Relaxed structures: P63mc CdSe(10-10) on R-3m LaCuO2(01-12)

3 cells of CdSe(10-10) on 4 of LaCuO2(01-12), with [0001] along [20-2-1]; the film is strained by +4.9% and −3.3% in the plane and −0.6% along its normal. The learned potential PET-MAD placed the film on the substrate, for up to three pairs of terminations. DFT then relaxed up to 6 Å on each side of the interface, with the rest of the substrate held and the rest of the film rigid, and the same atoms of each slab alone.

The strained slab of P63mc CdSe(10-10) alone (36 Cd and 36 Se atoms), relaxed in r2SCAN+rVV10:
72
Lattice="3.8319 6.0539 0 -11.4957 6.0539 0 0 0 33.6" pbc="T T F"
Se -0.136 1.099 6.702
Se -3.969 3.119 6.702
Se -7.8 5.136 6.703
Cd 2.403 5.146 7.542
Cd -1.429 7.165 7.543
Cd -5.259 9.182 7.544
Cd -1.73 2.719 8.023
Cd -5.562 4.737 8.023
Cd -9.393 6.755 8.023
Se -0.148 4.969 8.149
Se -3.979 6.985 8.149
Se -7.812 9.005 8.149
Se -2.09 1.918 10.566
Se -5.921 3.936 10.567
Se -9.753 5.954 10.567
Cd 0.264 5.754 10.661
Cd -3.568 7.772 10.661
Cd -7.4 9.79 10.662
Cd 0.244 1.678 11.825
Cd -3.588 3.696 11.825
Se 1.724 3.902 11.838
Cd -7.42 5.714 11.825
Se -2.108 5.92 11.838
Se -5.94 7.938 11.838
Se -0.193 0.876 14.311
Se -4.025 2.894 14.311
Cd 2.161 4.705 14.324
Se -7.856 4.912 14.311
Cd -1.671 6.723 14.324
Cd -5.502 8.741 14.324
Cd -1.672 2.687 15.55
Cd -5.504 4.705 15.55
Se -0.192 4.911 15.563
Cd -9.336 6.723 15.55
Se -4.024 6.929 15.563
Se -7.856 8.947 15.563
Se -2.109 1.885 18.037
Se -5.941 3.903 18.037
Cd 0.245 5.714 18.05
Se -9.773 5.921 18.037
Cd -3.587 7.732 18.05
Cd -7.418 9.75 18.05
Cd 0.244 1.678 19.276
Cd -3.588 3.696 19.276
Se 1.724 3.902 19.289
Cd -7.42 5.714 19.276
Se -2.108 5.92 19.289
Se -5.94 7.938 19.289
Se -0.193 0.876 21.762
Se -4.025 2.894 21.762
Cd 2.161 4.705 21.775
Se -7.856 4.912 21.762
Cd -1.671 6.723 21.775
Cd -5.502 8.741 21.775
Cd -1.658 2.722 22.945
Cd -5.49 4.74 22.945
Cd -9.322 6.758 22.945
Se -0.174 4.939 23.031
Se -4.006 6.957 23.031
Se -7.838 8.975 23.031
Se -2.069 1.935 25.457
Se -5.901 3.953 25.457
Se -9.733 5.971 25.457
Cd 0.188 5.732 25.572
Cd -3.644 7.75 25.572
Cd -7.476 9.768 25.572
Cd 0.481 2.115 26.065
Cd -3.351 4.133 26.065
Cd -7.183 6.151 26.065
Se 1.784 4.119 26.898
Se -2.048 6.137 26.898
Se -5.88 8.155 26.898
